Relaxed structures: Al2PAs

Hydrostatic pressure was applied to Al2PAs. The atoms and the lattice relaxed at each pressure.

Al2PAs (P-4m2), relaxed in r2SCAN (VASP):
{"group": "P-4m2", "cell": {"a": 3.941, "c": 5.572}, "sites": [["Al", "2g", 0, 0.5, 0.2583], ["As", "1a", 0, 0, 0], ["P", "1c", 0.5, 0.5, 0.5]]}

Al2PAs (P-4m2), relaxed in PBEsol+D3(BJ) (Quantum ESPRESSO):
{"group": "P-4m2", "cell": {"a": 3.906, "c": 5.52}, "sites": [["Al", "2g", 0, 0.5, 0.2586], ["As", "1a", 0, 0, 0], ["P", "1c", 0.5, 0.5, 0.5]]}

Al2PAs (P-4m2), relaxed in MS1 (VASP):
{"group": "P-4m2", "cell": {"a": 3.956, "c": 5.597}, "sites": [["Al", "2g", 0, 0.5, 0.2587], ["As", "1a", 0, 0, 0], ["P", "1c", 0.5, 0.5, 0.5]]}

Al2PAs (P-4m2), relaxed in LDA (SIESTA):
{"group": "P-4m2", "cell": {"a": 3.926, "c": 5.55}, "sites": [["Al", "2g", 0, 0.5, 0.2586], ["As", "1a", 0, 0, 0], ["P", "1c", 0.5, 0.5, 0.5]]}

Al2PAs (P-4m2), at 1 GPa, relaxed in r2SCAN (VASP):
{"group": "P-4m2", "cell": {"a": 3.926, "c": 5.55}, "sites": [["Al", "2g", 0, 0.5, 0.2584], ["As", "1a", 0, 0, 0], ["P", "1c", 0.5, 0.5, 0.5]]}

Al2PAs (P-4m2), at 1 GPa, relaxed in PBEsol (GPAW):
{"group": "P-4m2", "cell": {"a": 3.93, "c": 5.554}, "sites": [["Al", "2g", 0, 0.5, 0.2587], ["As", "1a", 0, 0, 0], ["P", "1c", 0.5, 0.5, 0.5]]}

Al2PAs (P-4m2), at 1 GPa, relaxed in PBEsol+D3(BJ) (Quantum ESPRESSO):
{"group": "P-4m2", "cell": {"a": 3.891, "c": 5.498}, "sites": [["Al", "2g", 0, 0.5, 0.2586], ["As", "1a", 0, 0, 0], ["P", "1c", 0.5, 0.5, 0.5]]}

Al2PAs (P-4m2), at 1 GPa, relaxed in MS1 (VASP):
{"group": "P-4m2", "cell": {"a": 3.941, "c": 5.574}, "sites": [["Al", "2g", 0, 0.5, 0.2588], ["As", "1a", 0, 0, 0], ["P", "1c", 0.5, 0.5, 0.5]]}

Al2PAs (P-4m2), at 1 GPa, relaxed in LDA (SIESTA):
{"group": "P-4m2", "cell": {"a": 3.911, "c": 5.527}, "sites": [["Al", "2g", 0, 0.5, 0.2586], ["As", "1a", 0, 0, 0], ["P", "1c", 0.5, 0.5, 0.5]]}

Al2PAs (P-4m2), at 2 GPa, relaxed in r2SCAN (VASP):
{"group": "P-4m2", "cell": {"a": 3.911, "c": 5.529}, "sites": [["Al", "2g", 0, 0.5, 0.2584], ["As", "1a", 0, 0, 0], ["P", "1c", 0.5, 0.5, 0.5]]}

Al2PAs (P-4m2), at 2 GPa, relaxed in PBEsol (GPAW):
{"group": "P-4m2", "cell": {"a": 3.914, "c": 5.532}, "sites": [["Al", "2g", 0, 0.5, 0.2588], ["As", "1a", 0, 0, 0], ["P", "1c", 0.5, 0.5, 0.5]]}

Al2PAs (P-4m2), at 2 GPa, relaxed in PBEsol+D3(BJ) (Quantum ESPRESSO):
{"group": "P-4m2", "cell": {"a": 3.877, "c": 5.477}, "sites": [["Al", "2g", 0, 0.5, 0.2587], ["As", "1a", 0, 0, 0], ["P", "1c", 0.5, 0.5, 0.5]]}

Al2PAs (P-4m2), at 2 GPa, relaxed in MS1 (VASP):
{"group": "P-4m2", "cell": {"a": 3.926, "c": 5.553}, "sites": [["Al", "2g", 0, 0.5, 0.2588], ["As", "1a", 0, 0, 0], ["P", "1c", 0.5, 0.5, 0.5]]}

Al2PAs (P-4m2), at 2 GPa, relaxed in LDA (SIESTA):
{"group": "P-4m2", "cell": {"a": 3.895, "c": 5.506}, "sites": [["Al", "2g", 0, 0.5, 0.2587], ["As", "1a", 0, 0, 0], ["P", "1c", 0.5, 0.5, 0.5]]}

Al2PAs (P-4m2), at 4 GPa, relaxed in r2SCAN (VASP):
{"group": "P-4m2", "cell": {"a": 3.884, "c": 5.491}, "sites": [["Al", "2g", 0, 0.5, 0.2585], ["As", "1a", 0, 0, 0], ["P", "1c", 0.5, 0.5, 0.5]]}

Al2PAs (P-4m2), at 4 GPa, relaxed in PBEsol (GPAW):
{"group": "P-4m2", "cell": {"a": 3.886, "c": 5.491}, "sites": [["Al", "2g", 0, 0.5, 0.2588], ["As", "1a", 0, 0, 0], ["P", "1c", 0.5, 0.5, 0.5]]}

Al2PAs (P-4m2), at 4 GPa, relaxed in PBEsol+D3(BJ) (Quantum ESPRESSO):
{"group": "P-4m2", "cell": {"a": 3.85, "c": 5.439}, "sites": [["Al", "2g", 0, 0.5, 0.2587], ["As", "1a", 0, 0, 0], ["P", "1c", 0.5, 0.5, 0.5]]}

Al2PAs (P-4m2), at 4 GPa, relaxed in MS1 (VASP):
{"group": "P-4m2", "cell": {"a": 3.899, "c": 5.513}, "sites": [["Al", "2g", 0, 0.5, 0.2589], ["As", "1a", 0, 0, 0], ["P", "1c", 0.5, 0.5, 0.5]]}

Al2PAs (P-4m2), at 4 GPa, relaxed in LDA (SIESTA):
{"group": "P-4m2", "cell": {"a": 3.867, "c": 5.465}, "sites": [["Al", "2g", 0, 0.5, 0.2588], ["As", "1a", 0, 0, 0], ["P", "1c", 0.5, 0.5, 0.5]]}
